Relaxed structures from a DFT study of one Rh atom on free-standing monolayer 1H-WS2 with a vacancy of one W and three of its S neighbours (cut from the upper face)

They can include metastable forms and reference structures, such as a clean host or a free molecule. Learned potentials proposed many of the starting structures, and made any amorphous part.

A slab (RhS51W26, net moment 1 μB), relaxed in r2SCAN+rVV10:
78
Lattice="14.2655 8.2362 0 -14.2655 8.2362 0 0 0 17" pbc="T T F"
S -3.178 1.835 6.858
S 0.031 1.761 6.909
S -1.614 4.597 6.873
S 1.598 4.574 6.895
S 4.724 4.556 6.949
S 7.891 4.566 6.93
S 9.477 7.335 6.873
S -0.009 7.354 6.93
S -1.584 10.103 6.949
S -3.163 12.801 6.895
S -1.51 15.564 6.909
S -7.956 4.593 7.019
S -4.781 4.573 6.971
S -9.6 7.292 7.002
S -6.381 7.314 6.988
S -3.195 7.331 6.953
S 3.16 7.343 6.955
S 6.318 7.337 6.953
S -11.16 9.949 6.968
S -7.974 10.051 6.968
S -4.78 10.063 6.955
S 1.574 10.116 6.968
S 4.741 10.104 6.989
S 7.914 10.089 6.971
S 0.07 12.926 6.969
S 3.15 12.904 7.003
W -1.523 2.736 8.366
W 1.506 2.754 8.427
W 11.134 8.187 8.366
W -1.632 13.79 8.427
Rh -0.295 0.169 8.514
W -4.721 2.725 8.509
W 4.697 2.731 8.522
W -3.173 5.478 8.501
W -0.012 5.48 8.455
W 3.145 5.49 8.503
W 6.317 5.491 8.501
W 9.513 5.506 8.454
W -7.971 8.236 8.547
W -4.775 8.241 8.528
W 7.935 8.244 8.501
W -1.597 8.255 8.501
W 1.569 8.258 8.511
W 4.741 8.25 8.528
W -6.368 10.984 8.511
W -3.182 11.003 8.502
W -0.017 11.039 8.522
W 3.146 11.02 8.547
W -9.544 5.51 8.592
W -6.346 5.488 8.559
W -11.169 8.17 8.593
W 6.339 10.987 8.559
W 1.606 13.824 8.594
S -12.967 7.487 9.944
S -2.977 1.719 9.973
S -1.54 4.49 10.003
S 1.516 4.536 10.03
S 7.93 4.599 10.045
S -0.018 7.305 10.045
S 9.607 7.324 10.003
S -3.171 12.891 10.03
S 3.024 1.839 10.063
S -4.721 4.547 10.089
S -7.926 4.576 10.134
S 4.724 4.574 10.069
S -6.355 7.333 10.106
S -3.166 7.315 10.069
S 3.143 7.321 10.075
S 6.347 7.32 10.069
S -9.565 7.363 10.142
S -7.967 10.086 10.083
S -4.769 10.089 10.075
S -1.599 10.093 10.069
S 1.547 10.092 10.084
S 4.737 10.073 10.106
S 7.967 10.051 10.089
S 3.106 12.838 10.142
S -0.081 12.934 10.063

A slab (RhS51W26, net moment 1 μB), relaxed in r2SCAN+rVV10:
78
Lattice="14.2655 8.2362 0 -14.2655 8.2362 0 0 0 17" pbc="T T F"
S 0.069 1.739 6.87
S -3.127 1.815 6.87
S -1.576 4.573 6.875
S 1.626 4.565 6.889
S 4.761 4.554 6.949
S 0.022 7.342 6.929
S 9.529 7.331 6.877
S -1.554 10.089 6.949
S -6.338 12.799 6.93
S -3.131 12.798 6.89
S -1.459 15.559 6.874
S -7.934 4.591 7.009
S -4.745 4.561 6.965
S -9.592 7.309 7.012
S -6.35 7.308 6.983
S -3.162 7.319 6.95
S 3.193 7.333 6.954
S 6.357 7.331 6.951
S -11.129 9.988 6.962
S -7.936 10.046 6.962
S -4.744 10.057 6.955
S 1.607 10.103 6.962
S 4.771 10.097 6.983
S 7.953 10.081 6.965
S 0.059 12.897 6.964
S 3.148 12.904 7.012
Rh -14.043 8.121 8.219
W -1.486 2.723 8.362
W 1.518 2.753 8.423
W 11.176 8.178 8.364
W -1.615 13.795 8.425
W -4.683 2.715 8.504
W -6.319 5.482 8.548
W -3.135 5.466 8.498
W 0.024 5.468 8.453
W 3.176 5.478 8.501
W 6.354 5.489 8.5
W -7.941 8.236 8.543
W -4.741 8.231 8.524
W -1.567 8.242 8.499
W 4.777 8.243 8.523
W 7.974 8.235 8.499
W 1.6 8.251 8.509
W -9.529 10.962 8.516
W -6.336 10.978 8.51
W -3.147 10.999 8.501
W 0.017 11.023 8.517
W 3.172 11.011 8.543
W 6.369 10.983 8.548
W -4.714 13.733 8.454
W -9.527 5.511 8.583
W -11.173 8.2 8.588
W 1.586 13.827 8.588
S -2.949 1.715 9.971
S -1.504 4.479 10.005
S 1.547 4.526 10.034
S 0.014 7.294 10.043
S 9.645 7.315 10.006
S -6.301 12.829 10.044
S -3.136 12.885 10.035
S 3.058 1.846 10.062
S -4.692 4.539 10.079
S -7.903 4.574 10.12
S 4.76 4.568 10.066
S -6.326 7.324 10.098
S -3.136 7.302 10.067
S 3.177 7.312 10.07
S 6.384 7.317 10.067
S -12.846 7.427 10.055
S -9.542 7.361 10.13
S 7.998 10.047 10.08
S -7.931 10.076 10.084
S -4.735 10.081 10.07
S -1.567 10.081 10.066
S 1.584 10.083 10.084
S 4.77 10.068 10.098
S 3.129 12.835 10.13
S -0.059 12.916 10.063

A slab (RhS51W26, net moment 1 μB), relaxed in r2SCAN+rVV10:
78
Lattice="14.2655 8.2362 0 -14.2655 8.2362 0 0 0 17" pbc="T T F"
S -3.064 1.838 6.937
S 4.681 4.547 6.911
S -4.764 4.574 6.93
S 7.886 4.576 6.865
S -6.387 7.32 6.93
S -3.183 7.321 6.924
S 3.126 7.315 6.93
S 6.315 7.333 6.894
S 9.525 7.363 6.858
S -8.007 10.051 6.911
S -4.777 10.073 6.894
S -1.587 10.093 6.916
S 1.559 10.093 6.93
S 4.729 10.09 6.924
S 7.927 10.086 6.916
S -3.146 12.838 6.858
S 0.041 12.934 6.937
S 2.937 1.718 7.027
S -1.556 4.535 6.97
S 1.5 4.49 6.997
S -9.647 7.324 6.996
S -0.022 7.305 6.954
S 6.295 12.835 6.955
S 3.13 12.891 6.97
S 12.928 7.487 7.057
W 6.306 5.488 8.44
W 9.504 5.51 8.408
W 11.129 8.17 8.407
W -6.379 10.987 8.44
W -1.645 13.823 8.407
Rh 0.256 0.17 8.487
W 4.681 2.725 8.49
W -6.357 5.491 8.498
W -3.185 5.49 8.497
W -0.028 5.48 8.545
W 3.133 5.478 8.499
W -7.975 8.244 8.498
W 4.735 8.241 8.471
W 7.931 8.237 8.453
W -4.781 8.25 8.471
W -1.609 8.258 8.488
W 1.557 8.255 8.498
W -3.187 11.021 8.453
W -0.023 11.039 8.478
W 3.142 11.003 8.497
W 6.328 10.984 8.488
W 9.528 10.967 8.478
W 4.712 13.742 8.545
W 1.484 2.736 8.635
W -1.546 2.754 8.573
W -11.173 8.187 8.634
W 1.593 13.791 8.573
S 4.741 4.573 10.028
S 7.916 4.593 9.981
S -6.358 7.337 10.046
S -3.2 7.343 10.044
S 3.155 7.331 10.046
S 6.34 7.314 10.011
S 9.56 7.292 9.998
S 11.12 9.948 10.032
S -7.954 10.089 10.028
S -4.781 10.104 10.011
S -1.614 10.116 10.032
S 4.739 10.063 10.044
S 7.934 10.051 10.032
S -3.19 12.904 9.997
S -0.11 12.926 10.032
S -0.071 1.761 10.092
S 3.139 1.835 10.142
S -4.764 4.556 10.05
S -1.638 4.574 10.105
S 1.574 4.597 10.127
S -9.517 7.335 10.127
S -0.031 7.354 10.069
S 1.544 10.103 10.05
S 3.122 12.801 10.105
S 6.334 12.803 10.069
S 1.471 15.565 10.092

A slab (RhS51W26, net moment 3 μB), relaxed in r2SCAN+rVV10:
78
Lattice="14.2655 8.2362 0 -14.2655 8.2362 0 0 0 17" pbc="T T F"
S 0.053 1.736 6.869
S -3.143 1.814 6.869
S -1.592 4.572 6.875
S 1.608 4.564 6.889
S 4.743 4.553 6.949
S 0.004 7.342 6.929
S 9.51 7.329 6.877
S -1.571 10.088 6.949
S -6.355 12.798 6.93
S -3.148 12.797 6.891
S -1.478 15.557 6.873
S -7.951 4.59 7.009
S -4.762 4.56 6.965
S -9.609 7.309 7.013
S -6.367 7.307 6.983
S -3.179 7.317 6.95
S 3.175 7.332 6.955
S 6.339 7.33 6.951
S -11.148 9.988 6.964
S -7.954 10.045 6.963
S -4.762 10.056 6.955
S 1.589 10.102 6.962
S 4.753 10.096 6.983
S 7.935 10.079 6.965
S 0.042 12.896 6.964
S 3.13 12.903 7.012
Rh -14.065 8.12 8.223
W -1.5 2.722 8.363
W 1.499 2.752 8.423
W 11.158 8.177 8.364
W -1.633 13.795 8.426
W -4.7 2.713 8.504
W 4.719 2.725 8.517
W -6.336 5.481 8.548
W -3.152 5.464 8.498
W 0.007 5.468 8.453
W 3.158 5.477 8.501
W 6.336 5.488 8.5
W -7.958 8.235 8.543
W -4.759 8.229 8.524
W -1.584 8.241 8.5
W 4.759 8.242 8.524
W 7.956 8.234 8.499
W 1.583 8.25 8.509
W -6.354 10.976 8.51
W -3.164 10.998 8.502
W -0.001 11.023 8.517
W 3.154 11.011 8.543
W 6.351 10.982 8.548
W -4.731 13.732 8.454
W -9.545 5.51 8.582
W -11.191 8.201 8.588
W 1.568 13.828 8.588
S -2.965 1.713 9.97
S -1.519 4.478 10.005
S 1.529 4.524 10.034
S 7.947 4.592 10.044
S -0.003 7.294 10.043
S 9.627 7.314 10.006
S -3.154 12.884 10.035
S 3.04 1.845 10.062
S -4.71 4.537 10.079
S -7.921 4.573 10.12
S 4.742 4.567 10.066
S -6.343 7.323 10.098
S -3.153 7.3 10.067
S 3.16 7.312 10.07
S 6.366 7.316 10.067
S -12.863 7.428 10.056
S -9.559 7.36 10.131
S 7.981 10.046 10.08
S -7.949 10.074 10.084
S -4.753 10.079 10.071
S -1.584 10.081 10.066
S 1.567 10.082 10.084
S 4.752 10.068 10.098
S 3.111 12.835 10.13
S -0.076 12.916 10.063

A slab (S51W26), relaxed in r2SCAN+rVV10:
77
Lattice="14.2655 8.2362 0 -14.2655 8.2362 0 0 0 17" pbc="T T F"
S -3.154 1.856 6.875
S -1.589 4.636 6.894
S 1.645 4.611 6.927
S 9.487 7.348 6.894
S -11.078 10.04 6.947
S -3.139 12.796 6.927
S 0.062 12.864 6.948
S -7.928 4.613 7.015
S -4.756 4.591 6.987
S 4.775 4.598 6.976
S 7.935 4.592 6.963
S -9.528 7.338 6.988
S -6.333 7.334 6.993
S -3.166 7.351 6.974
S 0.021 7.358 6.963
S 3.197 7.361 6.978
S 6.347 7.356 6.974
S -7.912 10.086 6.979
S -4.746 10.076 6.978
S -1.564 10.091 6.976
S 1.605 10.099 6.979
S 4.778 10.107 6.993
S 7.942 10.112 6.987
S 3.177 12.871 6.988
S 0.08 1.632 7.313
S -1.343 15.641 7.314
W -1.55 2.808 8.372
W 11.089 8.227 8.372
W -4.695 2.746 8.524
W 1.633 2.825 8.465
W 4.762 2.767 8.534
W -3.15 5.513 8.529
W 0.021 5.498 8.497
W 3.191 5.528 8.539
W 6.359 5.521 8.531
W 9.546 5.522 8.497
W -7.917 8.259 8.546
W -1.571 8.258 8.531
W 1.605 8.264 8.538
W 7.947 8.261 8.529
W -6.324 11.004 8.538
W -3.161 10.998 8.539
W 0.015 11.019 8.535
W 3.185 11.016 8.546
W -1.6 13.699 8.465
W -9.531 5.538 8.566
W -6.325 5.511 8.565
W -11.083 8.279 8.553
W -4.744 8.255 8.551
W 4.775 8.27 8.551
W 6.361 11.011 8.565
W 1.586 13.748 8.553
S -13.089 7.593 9.408
S -2.947 1.737 10.009
S -1.538 4.535 10.038
S 9.6 7.354 10.038
S 3.103 1.873 10.094
S -7.924 4.611 10.125
S -4.709 4.569 10.101
S 1.575 4.591 10.078
S 4.777 4.6 10.097
S 7.964 4.617 10.078
S -6.331 7.346 10.121
S -3.146 7.332 10.102
S 0.014 7.32 10.078
S 3.185 7.35 10.109
S 6.373 7.348 10.103
S -9.545 7.395 10.121
S -7.918 10.1 10.1
S -4.742 10.092 10.109
S -1.565 10.089 10.097
S 1.59 10.096 10.1
S 4.769 10.099 10.121
S 7.984 10.083 10.101
S -3.158 12.866 10.079
S -0.039 12.902 10.095
S 3.119 12.858 10.121
